Relaxed surfaces of Ni4Ga4Sn (P4/nmm)

Miller indices refer to the conventional cell with roughly a = 4.1 Å, c = 14.5 Å. A slab's termination, or an adsorbate's site, needn't be the most stable one. Unless it was free, the lattice is the bulk crystal's, which may come from another functional.

A (001) slab (8 Ga, 8 Ni and 2 Sn atoms), relaxed in RPBE:
18
Lattice="4.2356 0 0 0 4.2356 0 0 0 26.3139" pbc="T T F"
Sn 3.177 3.177 6.882
Ga 1.059 1.059 7.497
Ni 3.177 1.059 8.917
Ni 1.059 3.177 8.917
Ga 3.177 3.177 10.23
Ga 1.059 1.059 10.319
Ni 3.177 1.059 11.751
Ni 1.059 3.177 11.751
Ga 3.177 3.177 13.141
Ga 1.059 1.059 13.173
Ni 3.177 1.059 14.563
Ni 1.059 3.177 14.563
Ga 3.177 3.177 15.995
Ga 1.059 1.059 16.083
Ni 3.177 1.059 17.397
Ni 1.059 3.177 17.397
Ga 3.177 3.177 18.817
Sn 1.059 1.059 19.432

A (001) slab with H added as an adsorbate (32 Ga, 1 H, 32 Ni and 8 Sn atoms), relaxed in RPBE with the first 40 atoms held:
73
Lattice="8.4712 0 0 0 8.4712 0 0 0 26.3139" pbc="T T F"
Sn 3.177 3.177 5.632
Sn 7.412 3.177 5.632
Sn 3.177 7.412 5.632
Sn 7.412 7.412 5.632
Ga 1.059 1.059 6.247
Ga 5.294 1.059 6.247
Ga 1.059 5.294 6.247
Ga 5.294 5.294 6.247
Ni 3.177 1.059 7.667
Ni 7.412 1.059 7.667
Ni 1.059 3.177 7.667
Ni 5.294 3.177 7.667
Ni 3.177 5.294 7.667
Ni 7.412 5.294 7.667
Ni 1.059 7.412 7.667
Ni 5.294 7.412 7.667
Ga 3.177 3.177 8.98
Ga 7.412 3.177 8.98
Ga 3.177 7.412 8.98
Ga 7.412 7.412 8.98
Ga 1.059 1.059 9.069
Ga 5.294 1.059 9.069
Ga 1.059 5.294 9.069
Ga 5.294 5.294 9.069
Ni 3.177 1.059 10.501
Ni 7.412 1.059 10.501
Ni 1.059 3.177 10.501
Ni 5.294 3.177 10.501
Ni 3.177 5.294 10.501
Ni 7.412 5.294 10.501
Ni 1.059 7.412 10.501
Ni 5.294 7.412 10.501
Ga 1.059 1.059 11.923
Ga 5.294 1.059 11.923
Ga 3.177 3.177 11.891
Ga 7.412 3.177 11.891
Ga 1.059 5.294 11.923
Ga 5.294 5.294 11.923
Ga 3.177 7.412 11.891
Ga 7.412 7.412 11.891
Ni 3.177 1.078 13.331
Ni 7.412 1.081 13.296
Ni 1.078 3.177 13.331
Ni 5.276 3.177 13.331
Ni 3.177 5.276 13.331
Ni 7.412 5.272 13.296
Ni 1.081 7.412 13.296
Ni 5.272 7.412 13.296
Ga 7.412 7.412 14.67
Ga 1.074 1.074 14.831
Ga 5.28 1.074 14.831
Ga 3.177 3.177 14.771
Ga 7.412 3.177 14.753
Ga 1.074 5.28 14.831
Ga 5.28 5.28 14.831
Ga 3.177 7.412 14.753
Ni 7.412 1.048 16.078
Ni 7.412 5.305 16.078
Ni 1.048 7.412 16.078
Ni 5.305 7.412 16.078
Ni 3.177 1.113 16.222
Ni 1.113 3.177 16.222
Ni 5.24 3.177 16.222
Ni 3.177 5.24 16.222
Ga 7.412 3.177 17.532
Ga 3.177 7.412 17.532
Ga 7.412 7.412 17.464
Ga 3.177 3.177 17.7
Sn 0.998 0.998 18.137
Sn 5.355 0.998 18.137
Sn 0.998 5.355 18.137
Sn 5.355 5.355 18.137
H 3.177 3.177 19.288

A (001) slab with H added as an adsorbate (32 Ga, 1 H, 32 Ni and 8 Sn atoms), relaxed in RPBE with the first 40 atoms held:
73
Lattice="8.4712 0 0 0 8.4712 0 0 0 26.3139" pbc="T T F"
Sn 3.177 3.177 5.632
Sn 7.412 3.177 5.632
Sn 3.177 7.412 5.632
Sn 7.412 7.412 5.632
Ga 1.059 1.059 6.247
Ga 5.294 1.059 6.247
Ga 1.059 5.294 6.247
Ga 5.294 5.294 6.247
Ni 3.177 1.059 7.667
Ni 7.412 1.059 7.667
Ni 1.059 3.177 7.667
Ni 5.294 3.177 7.667
Ni 3.177 5.294 7.667
Ni 7.412 5.294 7.667
Ni 1.059 7.412 7.667
Ni 5.294 7.412 7.667
Ga 3.177 3.177 8.98
Ga 7.412 3.177 8.98
Ga 3.177 7.412 8.98
Ga 7.412 7.412 8.98
Ga 1.059 1.059 9.069
Ga 5.294 1.059 9.069
Ga 1.059 5.294 9.069
Ga 5.294 5.294 9.069
Ni 3.177 1.059 10.501
Ni 7.412 1.059 10.501
Ni 1.059 3.177 10.501
Ni 5.294 3.177 10.501
Ni 3.177 5.294 10.501
Ni 7.412 5.294 10.501
Ni 1.059 7.412 10.501
Ni 5.294 7.412 10.501
Ga 1.059 1.059 11.923
Ga 5.294 1.059 11.923
Ga 3.177 3.177 11.891
Ga 7.412 3.177 11.891
Ga 1.059 5.294 11.923
Ga 5.294 5.294 11.923
Ga 3.177 7.412 11.891
Ga 7.412 7.412 11.891
Ni 3.189 1.059 13.326
Ni 7.4 1.059 13.326
Ni 1.059 3.189 13.326
Ni 5.294 3.169 13.309
Ni 3.169 5.294 13.309
Ni 7.42 5.294 13.309
Ni 1.059 7.4 13.326
Ni 5.294 7.42 13.309
Ga 1.059 1.059 14.749
Ga 3.167 3.167 14.753
Ga 7.422 3.167 14.753
Ga 5.294 5.294 14.804
Ga 3.167 7.422 14.753
Ga 7.422 7.422 14.753
Ga 5.294 1.059 14.853
Ga 1.059 5.294 14.853
Ni 5.294 3.19 16.109
Ni 3.19 5.294 16.109
Ni 7.399 5.294 16.109
Ni 5.294 7.399 16.109
Ni 3.16 1.059 16.205
Ni 7.429 1.059 16.205
Ni 1.059 3.16 16.205
Ni 1.059 7.429 16.205
Ga 3.23 3.23 17.585
Ga 7.359 3.23 17.585
Ga 3.23 7.359 17.585
Ga 7.359 7.359 17.585
Sn 1.059 1.059 17.859
Sn 5.294 1.059 18.185
Sn 1.059 5.294 18.185
Sn 5.294 5.294 18.245
H 1.059 1.059 19.595
